Relaxed point defects in ZnO2Sr2Cl2 (I4/mmm)

Each is one defect in a periodic cell, named by the atoms that it adds and removes. Nearby atoms may have rearranged, and its site needn't be the most stable one. Unless it was free, the lattice is the bulk crystal's, which may come from another functional.

One O vacancy (Cl18O17Sr18Zn9, charge +2), loosely relaxed in r2SCAN:
62
Lattice="-6.093 -6.093 -7.6571 -6.093 6.093 -7.6571 6.093 -6.093 -7.6571" pbc="T T T"
Cl -6.096 -6.032 -20.228
Cl -4.08 -8.104 -18.092
Cl -4.064 -4.061 -18.051
Sr -2.032 -6.073 -16.983
Sr -6.092 -2.014 -16.96
Sr -2.031 -2.05 -16.98
O -1.863 -8.364 -15.314
O -3.981 -6.169 -15.315
O -6.094 -4.061 -15.315
Zn -4.06 -4.062 -15.315
O -2.06 -4.064 -15.315
O -0.001 -2.08 -15.313
O -8.206 -1.952 -15.316
O -3.981 -1.955 -15.313
O -6.09 -0.008 -15.314
Sr -6.097 -2.015 -13.668
Sr -2.034 -6.072 -13.646
Sr -2.031 -2.051 -13.65
Cl 0 -8.181 -12.573
Cl -4.061 -4.059 -12.579
Cl -4.076 -8.105 -12.537
Cl 0 -4.061 -12.528
Cl -8.11 -0.017 -12.537
Cl -4.076 -0.018 -12.537
Cl -2.016 -6.111 -10.435
Cl 2.015 -6.11 -10.435
Cl -6.095 -6.033 -10.399
Cl -6.09 -2.088 -10.399
Cl -2.018 -2.011 -10.436
Cl -6.092 2.032 -10.443
Cl -2.032 2.032 -10.394
Sr -3.948 -4.063 -9.419
Sr 3.943 -4.061 -9.418
Sr 0.001 -4.062 -9.299
Sr -4.064 0.021 -9.323
Sr 0 -0.014 -9.304
Sr -4.064 4.046 -9.324
Zn -2.026 -6.069 -7.657
Zn 2.032 -6.069 -7.658
O -4.23 -5.848 -7.656
O 4.227 -5.848 -7.656
O -2.019 -4.062 -7.66
O 2.017 -4.059 -7.656
O -4.228 -2.274 -7.657
Zn -2.031 -2.052 -7.657
Zn 2.026 -2.052 -7.657
O -0.003 -2.02 -7.658
Zn -6.092 -1.901 -7.657
O -2.114 -0.073 -7.659
O -6.093 0.054 -7.656
Zn -6.094 2.033 -7.657
O -4.035 2.034 -7.657
Zn -2.035 2.033 -7.657
Zn -6.094 5.967 -7.657
Sr -0.004 -4.059 -6.015
Sr -4.06 0.02 -5.99
Sr -0.002 -0.015 -6.009
Sr -4.06 4.046 -5.99
Sr -3.94 -4.06 -5.894
Sr 3.945 -4.059 -5.898
Cl -2.019 -2.012 -4.88
Cl -2.033 2.033 -4.922

One Cl vacancy (Cl17O18Sr18Zn9, charge -1), loosely relaxed in r2SCAN:
62
Lattice="-6.093 -6.093 -7.6571 -6.093 6.093 -7.6571 6.093 -6.093 -7.6571" pbc="T T T"
Cl -4.1 -4.096 -18.135
Sr -2.032 -6.101 -16.976
Sr -6.097 -2.03 -16.979
Sr -1.97 -10.209 -16.917
Sr -10.211 -1.973 -16.92
Sr -1.973 -1.976 -16.921
O -2.05 -8.101 -15.329
O -4.072 -6.095 -15.329
O -6.094 -4.072 -15.332
Zn -4.063 -4.065 -15.322
O -2.05 -4.087 -15.339
O -8.099 -2.053 -15.325
O -4.087 -2.052 -15.332
Zn -0.003 -0.001 -14.548
Sr -6.086 -6.085 -13.678
Sr -2.045 -6.088 -13.691
Sr -6.089 -2.048 -13.683
Sr -2.034 -2.037 -13.679
Cl 0.003 -8.104 -12.55
Cl -8.106 0.004 -12.552
Cl -4.08 0.005 -12.552
Cl -4.057 -4.06 -12.539
Cl 0.007 -4.083 -12.549
Cl -2.021 -6.096 -10.466
Cl 2.026 -6.094 -10.467
Cl -6.096 -2.025 -10.464
Cl -1.987 -1.993 -10.476
Cl 1.989 -1.999 -10.478
Cl -6.094 2.028 -10.467
Cl -1.994 1.993 -10.476
Sr -4.118 -4.117 -9.26
Sr -0.004 -4.065 -9.311
Sr -4.063 -0.007 -9.319
Sr 0 -0.004 -9.285
O -4 -6.097 -7.692
Zn -2.023 -6.095 -7.671
O -0.002 -6.1 -7.672
Zn 2.021 -6.096 -7.669
O 4 -6.098 -7.69
O -6.094 -4 -7.692
O -2.008 -4.045 -7.668
O 2.01 -4.046 -7.671
Zn -6.094 -2.022 -7.674
O -4.045 -2.007 -7.672
Zn -2.032 -2.033 -7.667
O 0 -2.02 -7.665
Zn 2.031 -2.033 -7.668
O -6.095 -0.001 -7.665
O -2.02 -0.002 -7.666
Zn -6.093 2.019 -7.672
O -4.045 2.006 -7.677
Zn -2.032 2.028 -7.665
O -6.095 3.999 -7.693
Sr -4.073 -4.075 -6.035
Sr 0.001 -4.057 -6.039
Sr 4.069 -4.068 -6.028
Sr -4.056 0.002 -6.035
Sr -4.067 4.067 -6.026
Cl -2.039 -2.038 -4.884
Cl 2.033 -2.042 -4.884
Cl -2.044 2.031 -4.884
Cl -0.005 -0.006 -2.845

One Sr vacancy (Cl18O18Sr17Zn9, charge -2), relaxed in r2SCAN:
62
Lattice="-6.093 -6.093 -7.6571 -6.093 6.093 -7.6571 6.093 -6.093 -7.6571" pbc="T T T"
Zn -6.094 -6.091 -22.932
Cl -4.026 -8.158 -18.062
Cl -4.026 -4.025 -18.062
Sr -2.032 -2.031 -16.961
Sr -2.094 -6.09 -16.938
Sr -6.092 -2.092 -16.939
Zn -4.104 -8.08 -15.404
Zn -4.105 -4.102 -15.404
O -2.025 -8.146 -15.321
O 0.001 -6.093 -15.294
O -2.021 -4.036 -15.32
O -8.15 -2.02 -15.321
O -4.037 -2.024 -15.32
O -6.092 0.001 -15.294
O -3.927 -6.089 -15.2
O -6.095 -3.925 -15.201
Sr -2.04 -10.144 -13.682
Sr -2.034 -6.091 -13.656
Sr -10.147 -2.038 -13.681
Sr -6.094 -2.034 -13.657
Sr -2.039 -2.039 -13.682
Cl -0.002 0.002 -12.63
Cl -0.001 -8.135 -12.532
Cl -8.128 -4.056 -12.509
Cl -4.059 -4.056 -12.509
Cl 0.001 -4.049 -12.532
Cl -8.134 0.002 -12.532
Cl -4.051 0 -12.533
Cl -6.092 -6.092 -10.434
Cl -2.005 -6.092 -10.433
Cl 2.005 -6.093 -10.433
Cl -2.068 -2.067 -10.403
Cl -6.093 -2.003 -10.432
Cl -6.092 2.004 -10.432
Cl -2.069 2.068 -10.403
Sr -4.061 -4.06 -9.302
Sr 4.059 -4.062 -9.304
Sr 0.003 -4 -9.282
Sr -3.999 0 -9.28
Sr -4.062 4.062 -9.303
O -4.061 -6.09 -7.675
Zn -2.023 -6.091 -7.668
Zn 2.024 -6.093 -7.669
O 4.06 -6.093 -7.674
O -6.096 -4.058 -7.676
O -2.053 -4.069 -7.663
O 2.056 -4.069 -7.663
O -4.069 -2.056 -7.663
Zn -6.094 -2.022 -7.668
Zn -1.989 -1.989 -7.745
Zn -6.091 2.025 -7.668
Zn -1.99 1.99 -7.745
O -4.069 2.057 -7.662
O -6.092 4.062 -7.676
O 0.001 -2.165 -7.543
O -2.167 0 -7.543
Sr -0.001 0.001 -6.338
Sr -4.054 -4.052 -6.025
Sr 0.001 -4.057 -5.998
Sr -4.059 0.001 -5.998
Cl -2.034 -2.036 -4.852
Cl 2.035 -2.034 -4.853

One Zn vacancy (Cl18O18Sr18Zn8, charge -2), relaxed in r2SCAN:
62
Lattice="-6.093 -6.093 -7.6571 -6.093 6.093 -7.6571 6.093 -6.093 -7.6571" pbc="T T T"
Cl -4.052 -4.051 -18.098
Sr -2.056 -6.092 -16.953
Sr -6.093 -2.055 -16.953
Sr -1.949 -1.95 -16.889
O -2.067 -8.077 -15.316
O -4.092 -6.092 -15.315
O -6.094 -4.093 -15.315
Zn -4.062 -4.061 -15.315
O -2.066 -4.108 -15.315
O -8.078 -2.065 -15.315
O -4.109 -2.066 -15.315
Sr -2.055 -6.092 -13.677
Sr -6.093 -2.054 -13.677
Sr -1.948 -1.949 -13.742
Cl -0.001 -8.106 -12.515
Cl 0.001 -4.079 -12.515
Cl -4.051 -4.05 -12.533
Cl -8.107 0 -12.516
Cl -4.079 0 -12.516
Cl -0.001 0 -12.473
Cl -2.014 -6.093 -10.458
Cl 2.014 -6.093 -10.457
Cl -6.093 -2.014 -10.458
Cl -6.092 2.013 -10.458
Cl -2.043 -2.043 -10.44
Cl 2.043 -2.043 -10.44
Cl -2.043 2.042 -10.44
Sr 0 -4.039 -9.296
Sr -4.037 0 -9.295
Sr 0 0 -9.298
Sr -4.143 -4.145 -9.231
Sr 4.143 -4.145 -9.228
Sr -4.143 4.145 -9.23
O -3.913 -6.092 -7.658
Zn -1.991 -6.093 -7.658
O 0.001 -6.093 -7.658
Zn 1.991 -6.093 -7.658
O 3.913 -6.095 -7.658
O -1.984 -4.027 -7.658
O 1.984 -4.027 -7.658
O -6.092 -3.913 -7.658
Zn -6.093 -1.991 -7.658
O -4.027 -1.986 -7.658
Zn -2.031 -2.032 -7.657
O 0.001 -2 -7.658
Zn 2.032 -2.032 -7.657
O -6.093 0 -7.658
O -2.001 -0.001 -7.658
Zn -6.093 1.991 -7.659
O -4.026 1.985 -7.658
Zn -2.031 2.032 -7.657
O -6.093 3.913 -7.659
Sr -4.144 -4.144 -6.085
Sr 4.144 -4.144 -6.088
Sr -4.144 4.145 -6.086
Sr 0 -4.038 -6.02
Sr -4.038 0 -6.02
Sr 0 0 -6.018
Cl -2.042 -2.042 -4.876
Cl 2.043 -2.042 -4.876
Cl -2.042 2.043 -4.876
Cl 0 0.001 -2.844

One interstitial O atom (Cl18O19Sr18Zn9, charge -2), relaxed in r2SCAN:
64
Lattice="-6.093 -6.093 -7.6571 -6.093 6.093 -7.6571 6.093 -6.093 -7.6571" pbc="T T T"
Cl -6.015 -6.041 -20.211
Cl -4.014 -8.044 -18.078
Cl -3.944 -4.06 -18.014
Sr -5.996 -6.006 -16.941
Sr -6.002 -2.108 -16.946
Sr -2.035 -6.081 -16.697
Sr -2.033 -2.038 -16.696
O -6.112 -4.057 -15.405
Zn -0.007 -12.175 -15.317
O -0.036 -10.153 -15.299
O -2.031 -8.159 -15.33
Zn -4.054 -8.128 -15.316
Zn -0.007 -8.129 -15.314
Zn -8.123 -4.058 -15.314
O -4.077 -6.084 -15.213
O 0.015 -6.085 -15.218
Zn -4.09 -4.058 -15.16
Zn 0.029 -4.058 -15.158
O -8.124 -2.048 -15.228
O -4.08 -2.033 -15.215
O 0.018 -2.033 -15.218
O -2.03 -4.059 -15.033
Sr -2.029 -10.151 -13.677
Sr -10.07 -1.94 -13.688
Sr -6.179 -1.938 -13.689
Sr -2.026 -5.837 -13.219
Sr -2.028 -2.281 -13.225
Cl 0.079 -8.173 -12.555
Cl -4.585 -4.058 -12.637
Cl 0.526 -4.057 -12.637
Cl -8.122 0.119 -12.616
Cl -4.14 0.052 -12.554
Cl -8.121 -4.06 -12.511
O -2.033 -4.057 -11.477
Cl -2.033 2.03 -10.46
Cl 2.081 -6.169 -10.421
Cl -6.138 -1.95 -10.421
Cl -6.207 2.032 -10.356
Cl -2.033 -6.625 -10.344
Cl -2.035 -1.498 -10.345
Sr -3.813 -4.064 -9.753
Sr -0.247 -4.064 -9.756
Sr 4.061 -4.061 -9.296
Sr -4.153 0.084 -9.284
Sr -4.149 3.987 -9.287
O -2.031 -4.059 -7.947
O -4.056 -6.108 -7.757
Zn -2.031 -6.12 -7.82
O -0.006 -6.109 -7.759
O -4.055 -2.01 -7.76
Zn -2.03 -2 -7.818
O -0.006 -2.01 -7.76
O -4.042 2.035 -7.75
Zn 2.039 -6.082 -7.659
O 4.063 -6.054 -7.67
O 2.068 -4.059 -7.64
O -2.03 0.023 -7.572
Sr -4.046 -4.059 -6.281
Sr -0.016 -4.061 -6.283
Sr -3.981 -0.084 -6.032
Sr -0.082 -0.085 -6.033
Cl -2.028 -2.144 -4.96
Cl 1.951 -2.079 -4.899
Cl -0.047 -0.075 -2.765

One interstitial Cl atom (Cl19O18Sr18Zn9, charge +1), loosely relaxed in r2SCAN:
64
Lattice="-6.093 -6.093 -7.6571 -6.093 6.093 -7.6571 6.093 -6.093 -7.6571" pbc="T T T"
Cl -5.148 -6.106 -21.19
Cl -4.102 -4.113 -18.159
Cl -8.203 -3.924 -17.968
Sr -2.008 -6.111 -17.004
Sr -2.082 -2.1 -17.041
Sr -6.089 -2.034 -16.966
Sr -6.064 -6.109 -16.884
O -2.009 -8.133 -15.374
Zn -8.077 -4.093 -15.401
O -2.011 -4.085 -15.381
O -4.057 -2.078 -15.364
Zn -4.042 -8.128 -15.33
O -4.036 -6.109 -15.337
O -6.077 -4.078 -15.318
Zn -4.044 -4.089 -15.344
O -8.109 -2.021 -15.258
O -6.043 -0.015 -15.324
Zn -8.011 -0.017 -15.182
O -10.105 -0.017 -14.97
Sr -2.046 -2.072 -13.759
Sr -6.034 -6.106 -13.669
Sr -2 -6.106 -13.717
Sr -6.018 -2.074 -13.666
Cl -4.011 -8.117 -12.568
Cl -0.024 -8.142 -12.569
Cl -4.011 -4.099 -12.569
Cl -0.025 -4.07 -12.572
Cl -4.08 -0.014 -12.568
Cl -8.001 -0.015 -12.528
Cl -0.805 -0.017 -11.969
Cl 2.001 -6.108 -10.483
Cl -6.052 -2.052 -10.455
Cl 1.992 -2.011 -10.498
Cl -6.054 2.02 -10.458
Cl -6.006 -6.107 -10.428
Cl -2.093 -6.108 -10.326
Cl -2.112 -2.195 -10.308
Sr 4.013 -4.023 -9.38
Sr -4.076 -4.057 -9.273
Sr 0.003 -4.087 -9.305
Sr -4.052 -0.014 -9.341
Sr -4.077 4.028 -9.273
O -6.106 -4.109 -7.822
O -6.11 4.078 -7.827
Zn 2.016 -6.109 -7.698
O 3.975 -6.107 -7.716
O 2.037 -4.045 -7.703
Zn -6.085 -2.056 -7.724
Zn -1.985 -2.028 -7.742
O 0.014 -2.045 -7.656
O -6.065 -0.015 -7.711
O -2.016 -0.013 -7.682
Zn -6.086 2.025 -7.731
O -2.019 -4.104 -7.602
O -4.04 -2.03 -7.634
O -4.041 2.002 -7.637
Sr 4.05 -4.053 -6.097
Sr -4.055 -0.013 -6.059
Sr 0.075 -4.05 -6.008
Sr -3.825 -3.755 -5.921
Sr -3.818 3.721 -5.918
Cl -1.908 -1.934 -4.831
Cl -1.905 1.903 -4.83
Zn -0.205 -0.017 -0.311

One interstitial Cl atom (Cl19O18Sr18Zn9, charge -1), relaxed in r2SCAN:
64
Lattice="-6.093 -6.093 -7.6571 -6.093 6.093 -7.6571 6.093 -6.093 -7.6571" pbc="T T T"
Cl -5.998 -6.025 -20.259
Cl -3.992 -8.034 -18.087
Cl -3.96 -4.062 -18.091
Sr -6.002 -6.001 -16.972
Sr -6.003 -2.119 -16.975
Sr -2.033 -6.058 -16.858
Sr -2.033 -2.061 -16.861
O -6.104 -4.06 -15.439
Zn -4.063 -8.122 -15.333
O -2.032 -8.133 -15.287
O -4.05 -6.092 -15.261
O -0.013 -6.09 -15.264
Zn -8.124 -4.06 -15.35
O -4.049 -2.027 -15.262
O -0.014 -2.027 -15.264
O -2.031 0.014 -15.286
Zn -4.087 -4.06 -15.158
Zn 0.023 -4.058 -15.158
O -8.125 -2.042 -15.25
O -2.032 -4.059 -15.142
Sr -2.031 -10.152 -13.694
Sr -10.064 -1.945 -13.715
Sr -6.186 -1.943 -13.716
Sr -2.03 -6.112 -13.585
Sr -2.03 -2.006 -13.585
Cl -4.655 -4.057 -12.652
Cl 0.596 -4.06 -12.654
Cl 0.094 -8.19 -12.603
Cl -8.125 0.092 -12.594
Cl -4.156 0.069 -12.601
Cl -8.123 -4.058 -12.536
Cl -2.035 -4.061 -11.499
Cl -2.031 2.032 -10.489
Cl -2.033 -6.707 -10.387
Cl 2.103 -6.178 -10.429
Cl -6.164 -1.942 -10.43
Cl -2.032 -1.41 -10.388
Cl -6.193 2.03 -10.432
Sr -4.089 -4.06 -9.434
Sr 0.027 -4.062 -9.437
Sr 4.061 -4.061 -9.325
Sr -4.152 0.093 -9.318
Sr -4.153 3.972 -9.318
Zn -2.032 -6.117 -7.868
O -2.032 -4.061 -7.882
Zn -2.032 -2.003 -7.869
O -4.062 -6.082 -7.765
O -0.002 -6.08 -7.765
O -4.062 -2.038 -7.766
O -0.001 -2.041 -7.766
O -4.052 2.033 -7.783
Zn -6.094 -6.09 -7.678
Zn 2.031 -6.09 -7.677
O -6.101 -4.059 -7.732
O 2.038 -4.06 -7.731
Zn -6.094 -2.027 -7.677
O -2.031 0.016 -7.592
Sr -4.024 -4.058 -6.167
Sr -0.04 -4.058 -6.165
Sr -3.968 -0.084 -6.058
Sr -0.096 -0.087 -6.059
Cl -2.032 -2.123 -4.936
Cl 1.937 -2.095 -4.944
Cl -0.069 -0.085 -2.773

One interstitial Sr atom (Cl18O18Sr19Zn9, charge +2), loosely relaxed in r2SCAN:
64
Lattice="-6.093 -6.093 -7.6571 -6.093 6.093 -7.6571 6.093 -6.093 -7.6571" pbc="T T T"
Cl -6.018 -6.085 -20.232
Cl -4.017 -8.085 -18.088
Cl -8.124 -4.059 -18.092
Cl -4.042 -4.059 -18.06
Sr -2.032 -6.091 -17.004
Sr -2.032 -2.028 -17.004
Sr -2.031 -10.154 -16.903
Sr -6.047 -6.033 -16.939
Sr -6.048 -2.087 -16.939
O -8.124 -1.988 -15.35
O -2.03 -8.095 -15.304
O -4.087 -6.092 -15.293
Zn -8.123 -4.059 -15.344
O -6.105 -4.06 -15.303
Zn -4.069 -4.059 -15.303
O -2.03 -4.059 -15.258
Zn 0.008 -4.059 -15.302
O -4.088 -2.027 -15.292
O -2.031 -0.025 -15.304
O -0.095 -10.153 -15.202
Zn -4.054 -8.094 -15.221
Zn -0.007 -8.094 -15.22
Zn -4.054 -0.025 -15.22
Zn -0.007 -0.025 -15.22
Sr -2.03 -6.171 -13.796
Sr -2.029 -1.947 -13.797
Sr -10.071 -1.986 -13.682
Sr -6.177 -1.987 -13.683
Sr -2.029 -10.153 -13.572
Cl 0.074 -8.126 -12.575
Cl -4.136 0.008 -12.576
Cl -8.123 0.109 -12.583
Cl -8.123 -4.06 -12.545
Cl -4.21 -4.059 -12.532
Cl 0.147 -4.059 -12.532
Sr -2.027 -4.058 -10.951
Cl -2.03 -6.685 -10.66
Cl -2.032 -1.432 -10.663
Cl 2.075 -6.129 -10.432
Cl -6.136 -1.991 -10.432
Cl -6.111 2.034 -10.403
Sr -4.105 0.06 -9.281
Sr -4.105 4.007 -9.282
Sr -4.469 -4.06 -9.13
Sr 0.407 -4.06 -9.133
O -2.031 -4.058 -8.62
Zn -2.03 -6.029 -7.842
Zn -2.031 -2.09 -7.842
O -2.03 -0.039 -7.694
O -4.033 -5.987 -7.624
O -0.028 -5.987 -7.624
O -4.035 -2.131 -7.623
O -0.026 -2.132 -7.623
O -6.067 0.001 -7.637
O -4.049 2.034 -7.646
O -6.065 4.066 -7.636
O 2.126 -4.06 -7.544
Sr -3.979 -0.038 -6.026
Sr -0.083 -0.038 -6.027
Sr -4.136 -4.06 -5.871
Sr 0.072 -4.06 -5.871
Cl -2.029 -2.132 -4.926
Cl 1.958 -2.033 -4.918
Cl -0.043 -0.036 -2.775

One interstitial Zn atom (Cl18O18Sr18Zn10, charge +2), relaxed in r2SCAN:
64
Lattice="-6.093 -6.093 -7.6571 -6.093 6.093 -7.6571 6.093 -6.093 -7.6571" pbc="T T T"
Cl -6.048 -6.037 -20.215
Cl -4.061 -8.074 -18.099
Cl -8.124 -4.059 -18.111
Cl -3.947 -4.059 -18.075
Sr -2.031 -10.152 -17.075
Sr -2.033 -6.198 -17.124
Sr -2.032 -1.924 -17.127
Sr -6.044 -6.021 -16.981
Sr -6.043 -2.101 -16.98
O -2.03 -8.216 -15.44
O -3.936 -6.037 -15.373
O -0.128 -6.033 -15.373
O -3.935 -2.082 -15.375
O -0.13 -2.087 -15.374
O -8.123 -2.037 -15.409
Zn -8.123 -4.06 -15.32
O -6.056 -4.06 -15.273
Zn -3.998 -4.059 -15.097
Zn -0.064 -4.059 -15.102
O -2.039 -4.058 -14.11
Sr -2.03 -6.467 -13.786
Sr -2.03 -1.646 -13.784
Sr -10.125 -2.009 -13.701
Sr -6.124 -2.008 -13.702
Cl 0.045 -8.176 -12.558
Cl -8.123 -4.06 -12.574
Cl -8.124 0.001 -12.624
Cl -4.109 0.058 -12.559
Cl -4.418 -4.059 -12.326
Cl 0.347 -4.061 -12.332
Zn -2.036 -4.058 -12.165
Cl -2.033 -5.92 -10.672
Cl -2.033 -2.2 -10.671
Cl 2.032 -6.14 -10.442
Cl -6.094 -1.979 -10.439
Cl -6.207 2.034 -10.418
Sr -4.111 -4.059 -9.257
Sr 0.048 -4.058 -9.26
Sr -4.109 0.073 -9.323
Sr -4.111 3.992 -9.322
Zn -6.073 -6.08 -7.771
Zn 2.011 -6.079 -7.772
O 4.063 -5.998 -7.788
Zn -6.073 -2.039 -7.771
Zn 2.011 -2.04 -7.771
O -2.03 0.01 -7.75
O -4.068 -6.146 -7.731
Zn -2.032 -6.104 -7.677
O 0.005 -6.143 -7.732
O -6.054 -4.06 -7.687
O -2.032 -4.06 -7.716
O 1.993 -4.06 -7.689
O -4.068 -1.974 -7.728
Zn -2.032 -2.016 -7.678
O 0.005 -1.977 -7.728
O -4.097 2.033 -7.618
Sr 4.063 -4.066 -6.093
Sr -4.063 -4.063 -6.019
Sr -0.001 -4.062 -6.019
Sr -4.03 -0.015 -6.044
Sr -0.033 -0.016 -6.044
Cl -2.031 -2.027 -4.967
Cl 1.986 -2.084 -4.902
Cl -0.001 -0.049 -2.783

O in place of one Cl atom (Cl17O19Sr18Zn9, charge -1), loosely relaxed in r2SCAN:
63
Lattice="-6.093 -6.093 -7.6571 -6.093 6.093 -7.6571 6.093 -6.093 -7.6571" pbc="T T T"
O -6.086 -6.09 -20.851
Cl -4.126 -8.058 -18.102
Cl -8.059 -4.124 -18.1
Cl -4.128 -4.13 -18.102
Sr -2.055 -6.097 -16.932
Sr -6.095 -2.057 -16.931
Sr -2.037 -2.037 -16.938
O -2.033 -8.111 -15.331
O 0.002 -6.095 -15.298
O -2.033 -4.08 -15.333
O -8.111 -2.032 -15.332
O -4.08 -2.033 -15.335
O -6.096 0.002 -15.301
O -4.073 -6.094 -15.249
O -6.094 -4.072 -15.248
Zn -4.045 -4.044 -15.234
Zn -0.004 -0.003 -15.193
Sr -2.026 -6.094 -13.672
Sr -6.092 -2.023 -13.673
Sr -1.859 -1.848 -13.618
Cl -4.009 -8.173 -12.532
Cl -0.002 -8.144 -12.542
Cl -0.002 -4.051 -12.543
Cl -8.175 -4.01 -12.531
Cl -4.012 -4.015 -12.534
Cl -8.148 0 -12.542
Cl -4.052 0 -12.543
Cl -6.092 -6.093 -10.488
Cl -1.99 -6.095 -10.458
Cl 1.982 -6.095 -10.46
Cl -6.096 -1.989 -10.459
Cl -6.096 1.985 -10.458
Cl -1.968 -1.971 -10.441
Sr -4.057 -4.053 -9.285
Sr 4.053 -4.056 -9.284
Sr -0.002 -4.036 -9.279
Sr -4.035 -0.002 -9.282
Sr -4.059 4.052 -9.282
Sr -0.007 -0.004 -9.21
O -4.029 -6.093 -7.753
O 4.022 -6.093 -7.76
O -6.094 -4.028 -7.753
O -6.094 4.023 -7.756
Zn -2.027 -6.094 -7.669
Zn 2.022 -6.095 -7.671
O -2.017 -4.063 -7.674
O 2.011 -4.063 -7.679
Zn -6.095 -2.026 -7.669
O -4.063 -2.014 -7.673
Zn -6.094 2.023 -7.669
O -4.063 2.01 -7.676
Zn 2.047 -2.051 -7.577
Zn -2.05 -2.05 -7.578
O -0.002 -2.026 -7.59
O -2.027 -0.001 -7.591
Zn -2.05 2.048 -7.577
Sr -4.228 -4.223 -5.963
Sr 4.226 -4.247 -5.96
Sr 0.001 -4.069 -6.011
Sr -4.067 0 -6.009
Sr -0.005 -0.003 -5.954
Sr -4.238 4.223 -5.962
Cl -2.085 -2.085 -4.874
